Relaxed crystal structures

SrV3O8 (C2/c), relaxed in r2SCAN+U:
{"group": "C2/c", "cell": {"a": 16.371, "b": 5.55, "c": 8.47, "beta": 119.1}, "sites": [["Sr", "4e", 0, 0.3393, 0.25], ["V", "4d", 0.25, 0.25, 0.5], ["V", "8f", 0.3557, 0.274, 0.2365], ["O", "8f", 0.2751, 0.2783, 0.3132], ["O", "8f", 0.4607, 0.2156, 0.4058], ["O", "8f", 0.3613, 0.4457, 0.6499], ["O", "8f", 0.3316, -0.039, 0.5861]]}

CaV4O10 (P-1), relaxed in r2SCAN+U:
{"group": "P-1", "cell": {"a": 7.167, "b": 4.973, "c": 11.275, "alpha": 89.84, "beta": 89.9, "gamma": 88.18}, "sites": [["Ca", "2i", 0.3796, 0.8565, 0.2497], ["V", "2i", 0.1325, 0.4004, 0.0968], ["V", "2i", 0.6248, 0.39, 0.1029], ["V", "2i", 0.1272, 0.4161, 0.3981], ["V", "2i", 0.6218, 0.3689, 0.4048], ["O", "2i", 0.1682, 0.0809, 0.114], ["O", "2i", 0.6017, 0.0717, 0.1182], ["O", "2i", 0.1661, 0.0972, 0.3856], ["O", "2i", 0.5953, 0.0527, 0.3825], ["O", "2i", 0.1252, 0.5439, 0.2538], ["O", "2i", 0.6246, 0.5127, 0.2476], ["O", "2i", 0.3841, 0.5458, 0.0759], ["O", "2i", 0.8684, 0.4733, 0.0668], ["O", "2i", 0.3756, 0.5475, 0.4239], ["O", "2i", 0.876, 0.4627, 0.4348]]}
